Relaxed structures: Pnma Ru4Si3(001) on I4/mmm In(001)

4 cells of Ru4Si3(001) on 8 of In(001), with [110] along [100]; the film is strained by +4.4% and +1.1% in the plane and −2.5% along its normal. The learned potential PET-MAD placed the film on the substrate, for up to three pairs of terminations. DFT then relaxed up to 6 Å on each side of the interface, with the rest of the substrate held and the rest of the film rigid, and the same atoms of each slab alone.

The strained slab of Pnma Ru4Si3(001) alone (64 Ru and 48 Si atoms), relaxed in r2SCAN+rVV10:
112
Lattice="-6.614 0 0 -3.307 -13.228 0 0 0 28.8" pbc="T T F"
Ru -9.02 -12.831 6.839
Si -7.035 -11.095 6.776
Ru -4.941 -9.43 6.846
Si -2.779 -7.966 6.782
Ru -7.365 -6.216 6.84
Si -5.382 -4.47 6.776
Ru -3.286 -2.818 6.846
Si -1.119 -1.362 6.785
Ru -6.173 -13.165 7.583
Ru -4.528 -6.548 7.582
Ru -8.937 -10.082 7.751
Ru -7.292 -3.479 7.762
Si -2.54 -4.952 7.95
Si -4.182 -11.559 7.954
Si -6.428 -8.048 8.092
Si -4.77 -1.432 8.091
Ru -6.266 -10.54 8.916
Ru -2.087 -7.296 8.919
Ru -4.615 -3.924 8.918
Ru -0.43 -0.685 8.919
Ru -8.235 -12.317 9.356
Ru -4.226 -8.834 9.364
Ru -6.58 -5.707 9.358
Ru -2.575 -2.217 9.364
Si -6.038 -13.063 10.029
Si -4.382 -6.449 10.028
Si -8.645 -9.852 10.121
Si -6.992 -3.236 10.128
Ru -4.176 -11.57 10.45
Ru -2.522 -4.954 10.448
Ru -6.759 -8.35 10.501
Ru -5.104 -1.733 10.502
Ru -6.88 -11.085 11.542
Ru -2.764 -7.745 11.544
Ru -5.227 -4.47 11.542
Ru -1.11 -1.131 11.544
Si -8.978 -12.78 11.558
Si -4.852 -9.465 11.559
Si -7.325 -6.168 11.558
Si -3.198 -2.85 11.56
Si -5.002 -12.183 12.721
Ru -2.865 -10.498 12.722
Si -7.483 -8.876 12.721
Ru -5.346 -7.191 12.722
Si -3.349 -5.569 12.721
Ru -1.212 -3.884 12.722
Si -5.829 -2.262 12.721
Ru -3.692 -0.577 12.722
Si -7.525 -11.598 13.812
Ru -5.523 -9.973 13.811
Si -3.391 -8.29 13.812
Ru -8.003 -6.666 13.811
Si -5.871 -4.984 13.812
Ru -3.869 -3.359 13.811
Si -1.738 -1.677 13.812
Ru -6.35 -0.052 13.811
Ru -5.63 -12.711 15.026
Si -3.515 -10.986 15.011
Ru -8.11 -9.404 15.026
Si -5.995 -7.679 15.011
Ru -3.976 -6.097 15.026
Si -1.861 -4.372 15.011
Ru -6.457 -2.79 15.026
Si -4.342 -1.065 15.011
Ru -8.271 -12.156 16.045
Ru -4.138 -8.849 16.045
Ru -6.618 -5.542 16.045
Ru -2.484 -2.235 16.045
Si -6.35 -10.623 16.352
Si -2.216 -7.316 16.352
Si -4.696 -4.009 16.352
Si -0.562 -0.702 16.352
Ru -4.226 -11.568 17.183
Ru -6.706 -8.261 17.183
Ru -2.572 -4.954 17.183
Ru -5.052 -1.647 17.183
Ru -6.293 -13.221 17.67
Ru -8.773 -9.914 17.67
Ru -4.639 -6.607 17.67
Ru -7.119 -3.3 17.67
Si -8.383 -12.26 18.588
Si -4.25 -8.953 18.588
Si -6.73 -5.646 18.588
Si -2.596 -2.339 18.588
Ru -6.215 -10.505 18.804
Ru -2.081 -7.198 18.804
Ru -4.561 -3.891 18.804
Ru -0.428 -0.584 18.804
Ru -3.591 -11.071 19.739
Ru -6.072 -7.764 19.739
Ru -1.938 -4.457 19.739
Ru -4.418 -1.15 19.739
Si -5.581 -12.634 19.841
Si -8.061 -9.327 19.841
Si -3.927 -6.02 19.841
Si -6.407 -2.713 19.841
Ru -7.653 -11.68 20.969
Ru -3.519 -8.373 20.969
Ru -5.999 -5.066 20.969
Ru -1.866 -1.759 20.969
Si -5.449 -9.932 21.097
Si -7.929 -6.625 21.097
Si -3.795 -3.318 21.097
Si -6.276 -0.011 21.097
Ru -4.894 -12.122 22.007
Si -2.924 -10.502 22.008
Ru -7.374 -8.815 22.007
Si -5.404 -7.195 22.008
Ru -3.24 -5.508 22.007
Si -1.27 -3.888 22.008
Ru -5.72 -2.201 22.007
Si -3.75 -0.581 22.008

The interface (40 In, 64 Ru and 48 Si atoms), relaxed in r2SCAN+rVV10:
152
Lattice="-6.614 0 0 -3.307 -13.228 0 0 0 40.32" pbc="T T F"
In -6.613 -9.922 6.706
In -3.306 -9.922 6.706
In -6.613 -6.615 6.706
In -3.306 -6.615 6.706
In -6.613 -3.308 6.706
In -3.306 -3.308 6.706
In -6.613 -0.001 6.706
In -3.306 -0.001 6.706
In -8.266 -11.58 9.064
In -4.959 -11.58 9.064
In -8.266 -8.273 9.064
In -4.959 -8.273 9.064
In -4.959 -4.966 9.064
In -1.652 -4.966 9.064
In -4.959 -1.659 9.064
In -1.652 -1.659 9.064
In -6.614 -9.921 11.421
In -3.307 -9.921 11.421
In -6.614 -6.614 11.421
In -3.307 -6.614 11.421
In -6.614 -3.307 11.421
In -3.307 -3.307 11.421
In -3.307 0 11.421
In 0 0 11.421
In -1.841 -5.129 13.593
In -8.795 -11.591 13.756
In -4.14 -1.673 13.822
In -5.172 -12.718 14.1
In -3.506 -8.288 14.074
In -5.223 -5.54 14.121
In -7.039 -9.18 14.222
In -0.671 -2.364 14.216
In -4.93 -10.395 15.842
In -3.406 -3.732 15.842
In -7.682 -6.862 15.864
In -5.902 -0.347 15.925
In -8.512 -10.511 16.739
In -4.49 -7.26 16.744
In -6.884 -3.875 16.752
In -2.793 -0.61 16.757
Ru -8.17 -12.805 18.331
Ru -4.065 -9.56 18.306
Ru -6.551 -6.205 18.3
Ru -2.438 -2.921 18.309
Si -6.058 -11.188 18.388
Si -8.549 -7.851 18.373
Si -4.413 -4.559 18.377
Si -6.9 -1.247 18.386
Si -3.538 -11.768 19.326
Si -6.006 -8.441 19.302
Si -1.892 -5.139 19.319
Si -4.366 -1.825 19.323
Ru -7.933 -9.954 19.414
Ru -3.82 -6.68 19.409
Ru -6.293 -3.36 19.422
Ru -2.147 -0.073 19.455
Si -7.523 -12.358 20.595
Ru -5.387 -10.601 20.605
Si -3.401 -9.053 20.573
Ru -7.869 -7.28 20.593
Si -5.883 -5.74 20.576
Ru -3.74 -3.997 20.601
Si -1.754 -2.439 20.576
Ru -6.202 -0.681 20.599
Ru -9.372 -11.176 21.594
Ru -5.25 -7.874 21.592
Ru -7.727 -4.563 21.597
Ru -3.6 -1.274 21.609
Si -7.184 -9.403 21.842
Si -3.05 -6.101 21.846
Si -5.535 -2.798 21.849
Si -4.692 -12.707 21.852
Ru -6.794 -11.747 22.736
Ru -2.664 -8.439 22.726
Ru -5.146 -5.137 22.731
Ru -1.01 -1.826 22.728
Ru -4.726 -10.101 23.233
Ru -7.206 -6.794 23.233
Ru -3.072 -3.487 23.233
Ru -5.552 -0.18 23.233
Si -9.22 -11.043 24.061
Si -5.086 -7.736 24.061
Si -7.566 -4.429 24.061
Si -3.432 -1.122 24.061
Ru -4.816 -12.818 24.369
Ru -7.297 -9.511 24.369
Ru -3.163 -6.204 24.369
Ru -5.643 -2.897 24.369
Ru -7.457 -12.262 25.387
Si -5.445 -10.686 25.404
Ru -3.324 -8.955 25.387
Si -7.925 -7.379 25.404
Ru -5.804 -5.648 25.387
Si -3.791 -4.072 25.404
Ru -1.67 -2.341 25.387
Si -6.271 -0.765 25.404
Ru -3.431 -11.695 26.603
Si -8.048 -10.074 26.601
Ru -5.911 -8.388 26.603
Si -3.915 -6.767 26.601
Ru -1.778 -5.081 26.603
Si -6.395 -3.46 26.601
Ru -4.258 -1.774 26.603
Si -2.261 -0.153 26.601
Si -8.091 -12.795 27.692
Ru -6.089 -11.17 27.691
Si -3.957 -9.488 27.692
Ru -8.569 -7.863 27.691
Si -6.437 -6.181 27.692
Ru -4.435 -4.556 27.691
Si -2.303 -2.874 27.692
Ru -6.915 -1.249 27.691
Si -4.08 -12.183 28.892
Ru -8.676 -10.601 28.907
Si -6.561 -8.876 28.892
Ru -4.542 -7.295 28.907
Si -2.427 -5.569 28.892
Ru -7.022 -3.988 28.907
Si -4.907 -2.262 28.892
Ru -2.889 -0.681 28.907
Ru -4.716 -10.056 29.932
Ru -7.196 -6.749 29.932
Ru -3.062 -3.442 29.932
Ru -5.543 -0.135 29.932
Si -6.961 -11.851 30.345
Si -2.827 -8.544 30.345
Si -5.308 -5.237 30.345
Si -1.174 -1.93 30.345
Ru -4.779 -12.751 31.062
Ru -7.259 -9.444 31.062
Ru -3.126 -6.137 31.062
Ru -5.606 -2.83 31.062
Ru -9.323 -11.098 31.49
Ru -5.189 -7.791 31.49
Ru -7.669 -4.484 31.49
Ru -3.535 -1.177 31.49
Si -4.912 -10.258 32.377
Si -7.393 -6.951 32.377
Si -3.259 -3.644 32.377
Si -5.739 -0.337 32.377
Ru -6.805 -11.746 32.763
Ru -2.671 -8.439 32.763
Ru -5.151 -5.132 32.763
Ru -1.018 -1.825 32.763
Ru -4.002 -12.197 33.586
Si -8.605 -10.512 33.644
Ru -6.482 -8.89 33.586
Si -4.471 -7.205 33.644
Ru -2.348 -5.583 33.586
Si -6.951 -3.898 33.644
Ru -4.828 -2.276 33.586
Si -2.818 -0.591 33.644

The strained slab of Pnma Ru4Si3(001) alone (64 Ru and 48 Si atoms), relaxed in r2SCAN+rVV10:
112
Lattice="-6.614 0 0 -3.307 -13.228 0 0 0 28.8" pbc="T T F"
Ru -8.185 -12.819 6.764
Si -6.121 -11.24 6.773
Ru -4.051 -9.512 6.764
Si -1.987 -7.933 6.773
Ru -6.531 -6.205 6.764
Si -4.467 -4.626 6.773
Ru -2.398 -2.898 6.764
Si -0.333 -1.319 6.773
Si -3.482 -11.699 7.683
Si -5.963 -8.392 7.683
Si -1.829 -5.085 7.683
Si -4.309 -1.778 7.683
Ru -7.948 -10.017 7.79
Ru -3.814 -6.71 7.79
Ru -6.295 -3.403 7.79
Ru -2.161 -0.096 7.79
Si -7.548 -12.392 8.97
Ru -5.387 -10.627 8.992
Si -3.415 -9.085 8.97
Ru -7.867 -7.32 8.992
Si -5.895 -5.778 8.97
Ru -3.733 -4.013 8.992
Si -1.761 -2.471 8.97
Ru -6.213 -0.706 8.992
Ru -9.373 -11.195 9.991
Ru -5.239 -7.888 9.991
Ru -7.72 -4.581 9.991
Ru -3.586 -1.274 9.991
Si -4.736 -12.752 10.166
Si -7.217 -9.445 10.166
Si -3.083 -6.138 10.166
Si -5.563 -2.831 10.166
Ru -6.806 -11.771 11.117
Ru -2.672 -8.464 11.117
Ru -5.152 -5.157 11.117
Ru -1.018 -1.851 11.117
Ru -4.739 -10.124 11.609
Ru -7.219 -6.817 11.609
Ru -3.086 -3.51 11.609
Ru -5.566 -0.203 11.609
Si -9.233 -11.066 12.437
Si -5.099 -7.759 12.437
Si -7.58 -4.452 12.437
Si -3.446 -1.145 12.437
Ru -4.83 -12.841 12.745
Ru -7.31 -9.534 12.745
Ru -3.176 -6.227 12.745
Ru -5.657 -2.92 12.745
Ru -7.471 -12.285 13.762
Si -5.458 -10.709 13.78
Ru -3.337 -8.978 13.762
Si -7.938 -7.402 13.78
Ru -5.817 -5.671 13.762
Si -3.804 -4.095 13.78
Ru -1.683 -2.364 13.762
Si -6.285 -0.788 13.78
Ru -3.445 -11.718 14.978
Si -8.062 -10.097 14.977
Ru -5.925 -8.411 14.978
Si -3.928 -6.79 14.977
Ru -1.791 -5.104 14.978
Si -6.408 -3.483 14.977
Ru -4.271 -1.797 14.978
Si -2.275 -0.176 14.977
Si -8.104 -12.818 16.068
Ru -6.102 -11.193 16.067
Si -3.97 -9.511 16.068
Ru -8.582 -7.886 16.067
Si -6.45 -6.204 16.068
Ru -4.449 -4.579 16.067
Si -2.317 -2.897 16.068
Ru -6.929 -1.272 16.067
Si -4.094 -12.206 17.267
Ru -8.689 -10.625 17.282
Si -6.574 -8.899 17.267
Ru -4.555 -7.318 17.282
Si -2.44 -5.593 17.267
Ru -7.036 -4.011 17.282
Si -4.921 -2.286 17.267
Ru -2.902 -0.704 17.282
Ru -4.729 -10.079 18.307
Ru -7.21 -6.772 18.307
Ru -3.076 -3.465 18.307
Ru -5.556 -0.159 18.307
Si -6.974 -11.874 18.721
Si -2.841 -8.567 18.721
Si -5.321 -5.26 18.721
Si -1.187 -1.953 18.721
Ru -4.793 -12.774 19.437
Ru -7.273 -9.467 19.437
Ru -3.139 -6.16 19.437
Ru -5.619 -2.853 19.437
Ru -9.336 -11.121 19.866
Ru -5.202 -7.814 19.866
Ru -7.682 -4.507 19.866
Ru -3.549 -1.2 19.866
Si -4.926 -10.281 20.753
Si -7.406 -6.974 20.753
Si -3.272 -3.667 20.753
Si -5.752 -0.36 20.753
Ru -6.818 -11.769 21.139
Ru -2.685 -8.462 21.139
Ru -5.165 -5.155 21.139
Ru -1.031 -1.848 21.139
Ru -4.015 -12.22 21.962
Si -8.618 -10.535 22.019
Ru -6.495 -8.913 21.962
Si -4.485 -7.228 22.019
Ru -2.361 -5.606 21.962
Si -6.965 -3.921 22.019
Ru -4.842 -2.299 21.962
Si -2.831 -0.614 22.019

The interface (40 In, 64 Ru and 48 Si atoms), relaxed in r2SCAN+rVV10:
152
Lattice="-6.614 0 0 -3.307 -13.228 0 0 0 40.32" pbc="T T F"
In -6.613 -9.922 6.837
In -3.306 -9.922 6.837
In -6.613 -6.615 6.837
In -3.306 -6.615 6.837
In -6.613 -3.308 6.837
In -3.306 -3.308 6.837
In -6.613 -0.001 6.837
In -3.306 -0.001 6.837
In -8.266 -11.58 9.195
In -4.959 -11.58 9.195
In -8.266 -8.273 9.195
In -4.959 -8.273 9.195
In -4.959 -4.966 9.195
In -1.652 -4.966 9.195
In -4.959 -1.659 9.195
In -1.652 -1.659 9.195
In -6.614 -9.921 11.551
In -3.307 -9.921 11.551
In -6.614 -6.614 11.551
In -3.307 -6.614 11.551
In -6.614 -3.307 11.551
In -3.307 -3.307 11.551
In -3.307 0 11.551
In 0 0 11.551
In -8.409 -8.428 13.717
In -5.36 -1.695 13.845
In -4.047 -4.988 13.994
In -3.401 -11.606 14.214
In -1.793 -2.796 14.225
In -5.163 -8.868 14.261
In -6.946 -12.484 14.373
In -7.175 -5.675 14.359
In -7.631 -10.163 16.006
In -3.331 -7.075 15.992
In -1.532 -0.493 15.982
In -5.859 -3.622 16.058
In -5.135 -0.621 16.849
In -4.457 -10.617 16.866
In -6.832 -7.223 16.871
In -2.76 -3.98 16.868
Ru -3.988 -12.884 18.481
Si -8.453 -11.155 18.509
Ru -6.478 -9.538 18.478
Si -4.323 -7.863 18.522
Ru -2.367 -6.256 18.487
Si -6.796 -4.547 18.525
Ru -4.801 -2.917 18.499
Si -2.651 -1.259 18.52
Si -5.917 -11.761 19.492
Ru -3.747 -10.006 19.531
Si -8.413 -8.455 19.514
Ru -6.224 -6.686 19.54
Si -4.276 -5.145 19.514
Si -6.752 -1.855 19.515
Ru -4.553 -0.06 19.526
Ru -2.075 -3.398 19.554
Si -3.327 -12.37 20.716
Si -5.812 -9.057 20.717
Si -1.679 -5.758 20.718
Si -4.143 -2.445 20.73
Ru -7.807 -10.625 20.771
Ru -3.679 -7.335 20.784
Ru -6.141 -4.021 20.782
Ru -2.015 -0.715 20.781
Ru -5.176 -11.193 21.803
Ru -7.655 -7.882 21.811
Ru -3.517 -4.583 21.816
Ru -5.991 -1.268 21.807
Si -7.325 -12.931 21.863
Si -3.198 -9.63 21.865
Si -5.678 -6.323 21.871
Si -1.54 -3.015 21.871
Ru -9.195 -11.78 22.928
Ru -5.067 -8.479 22.934
Ru -7.541 -5.165 22.932
Ru -3.406 -1.857 22.935
Si -6.982 -10.017 23.165
Si -2.843 -6.706 23.17
Si -5.322 -3.398 23.169
Si -1.188 -0.091 23.168
Ru -6.587 -12.338 24.015
Ru -2.454 -9.031 24.015
Ru -4.934 -5.724 24.015
Ru -0.8 -2.417 24.015
Ru -4.519 -10.685 24.527
Ru -7 -7.378 24.527
Ru -2.866 -4.071 24.527
Ru -5.346 -0.764 24.527
Si -9.013 -11.627 25.355
Si -4.88 -8.32 25.355
Si -7.36 -5.013 25.355
Si -3.226 -1.706 25.355
Ru -7.09 -10.095 25.663
Ru -2.957 -6.788 25.663
Ru -5.437 -3.481 25.663
Ru -1.303 -0.174 25.663
Ru -7.251 -12.846 26.68
Si -5.238 -11.269 26.698
Ru -3.117 -9.539 26.68
Si -7.719 -7.963 26.698
Ru -5.598 -6.232 26.68
Si -3.585 -4.655 26.698
Ru -1.464 -2.925 26.68
Si -6.065 -1.348 26.698
Ru -3.225 -12.279 27.896
Si -7.842 -10.658 27.895
Ru -5.705 -8.972 27.896
Si -3.708 -7.351 27.895
Ru -1.571 -5.665 27.896
Si -6.189 -4.044 27.895
Ru -4.052 -2.358 27.896
Si -2.055 -0.737 27.895
Ru -5.882 -11.754 28.985
Si -3.751 -10.072 28.986
Ru -8.363 -8.447 28.985
Si -6.231 -6.765 28.986
Ru -4.229 -5.14 28.985
Si -2.097 -3.458 28.986
Ru -6.709 -1.833 28.985
Si -4.577 -0.151 28.986
Si -3.878 -12.77 30.188
Si -6.359 -9.463 30.188
Si -2.225 -6.157 30.188
Si -4.705 -2.849 30.188
Ru -8.457 -11.16 30.254
Ru -4.323 -7.853 30.254
Ru -6.803 -4.546 30.254
Ru -2.669 -1.239 30.254
Ru -4.483 -10.615 31.191
Ru -6.963 -7.308 31.191
Ru -2.829 -4.001 31.191
Ru -5.31 -0.694 31.191
Si -6.54 -12.27 31.323
Si -2.406 -8.963 31.323
Si -4.887 -5.656 31.323
Si -0.753 -2.349 31.323
Ru -6.977 -9.957 32.434
Ru -2.844 -6.65 32.434
Ru -5.324 -3.343 32.434
Ru -1.19 -0.036 32.434
Ru -9.126 -11.687 32.866
Ru -4.992 -8.38 32.866
Ru -7.472 -5.073 32.866
Ru -3.338 -1.766 32.866
Ru -7.058 -12.686 33.517
Si -5.062 -11.107 33.508
Ru -2.924 -9.379 33.517
Si -7.542 -7.8 33.508
Ru -5.405 -6.072 33.517
Si -3.408 -4.493 33.508
Ru -1.271 -2.765 33.517
Si -5.888 -1.186 33.508

The strained slab of Pnma Ru4Si3(001) alone (64 Ru and 48 Si atoms), relaxed in r2SCAN+rVV10:
112
Lattice="-6.614 0 0 -3.307 -13.228 0 0 0 28" pbc="T T F"
Ru -3.984 -12.862 6.526
Si -8.492 -11.232 6.5
Ru -6.464 -9.555 6.526
Si -4.358 -7.925 6.5
Ru -2.331 -6.248 6.526
Si -6.838 -4.618 6.5
Ru -4.811 -2.941 6.526
Si -2.705 -1.311 6.5
Si -5.867 -11.72 7.467
Ru -3.744 -10.045 7.497
Si -8.347 -8.413 7.467
Ru -6.224 -6.738 7.497
Si -4.214 -5.105 7.467
Ru -2.09 -3.431 7.497
Si -6.694 -1.799 7.467
Ru -4.57 -0.124 7.497
Si -3.342 -12.406 8.699
Si -5.822 -9.099 8.699
Si -1.688 -5.792 8.699
Si -4.168 -2.485 8.699
Ru -7.815 -10.678 8.767
Ru -3.681 -7.371 8.767
Ru -6.161 -4.064 8.767
Ru -2.028 -0.757 8.767
Si -7.323 -12.942 9.799
Ru -5.174 -11.217 9.799
Si -3.19 -9.635 9.799
Ru -7.654 -7.909 9.799
Si -5.67 -6.328 9.799
Ru -3.521 -4.603 9.799
Si -1.536 -3.021 9.799
Ru -6.001 -1.295 9.799
Ru -9.214 -11.815 10.912
Ru -5.08 -8.508 10.912
Ru -7.56 -5.201 10.912
Ru -3.427 -1.894 10.912
Si -6.991 -10.043 11.129
Si -2.857 -6.736 11.129
Si -5.338 -3.429 11.129
Si -1.204 -0.122 11.129
Ru -6.595 -12.361 11.982
Ru -2.462 -9.054 11.982
Ru -4.942 -5.747 11.982
Ru -0.808 -2.44 11.982
Ru -4.527 -10.707 12.494
Ru -7.008 -7.401 12.494
Ru -2.874 -4.093 12.494
Ru -5.354 -0.786 12.494
Si -9.021 -11.65 13.322
Si -4.888 -8.343 13.322
Si -7.368 -5.036 13.322
Si -3.234 -1.729 13.322
Ru -7.098 -10.117 13.63
Ru -2.965 -6.81 13.63
Ru -5.445 -3.503 13.63
Ru -1.311 -0.197 13.63
Ru -7.259 -12.869 14.648
Ru -3.125 -9.562 14.648
Ru -5.606 -6.255 14.648
Ru -1.472 -2.948 14.648
Si -5.246 -11.292 14.665
Si -7.727 -7.985 14.665
Si -3.593 -4.678 14.665
Si -6.073 -1.371 14.665
Ru -3.233 -12.302 15.864
Si -7.85 -10.68 15.862
Ru -5.713 -8.995 15.864
Si -3.716 -7.373 15.862
Ru -1.579 -5.688 15.864
Si -6.197 -4.066 15.862
Ru -4.06 -2.381 15.864
Si -2.063 -0.759 15.862
Ru -5.89 -11.777 16.952
Si -3.759 -10.094 16.953
Ru -8.371 -8.47 16.952
Si -6.239 -6.787 16.953
Ru -4.237 -5.163 16.952
Si -2.105 -3.481 16.953
Ru -6.717 -1.856 16.952
Si -4.585 -0.173 16.953
Si -3.886 -12.793 18.155
Ru -8.465 -11.183 18.221
Si -6.367 -9.486 18.155
Ru -4.331 -7.876 18.221
Si -2.233 -6.179 18.155
Ru -6.811 -4.569 18.221
Si -4.713 -2.872 18.155
Ru -2.677 -1.262 18.221
Ru -4.491 -10.638 19.158
Ru -6.971 -7.331 19.158
Ru -2.837 -4.024 19.158
Ru -5.318 -0.717 19.158
Si -6.548 -12.293 19.29
Si -2.414 -8.986 19.29
Si -4.895 -5.679 19.29
Si -0.761 -2.372 19.29
Ru -6.985 -9.98 20.402
Ru -2.852 -6.673 20.402
Ru -5.332 -3.366 20.402
Ru -1.198 -0.059 20.402
Ru -9.133 -11.71 20.833
Ru -5 -8.403 20.833
Ru -7.48 -5.096 20.833
Ru -3.346 -1.789 20.833
Ru -7.066 -12.709 21.484
Si -5.07 -11.13 21.476
Ru -2.932 -9.402 21.484
Si -7.55 -7.823 21.476
Ru -5.413 -6.095 21.484
Si -3.416 -4.516 21.476
Ru -1.279 -2.788 21.484
Si -5.896 -1.209 21.476
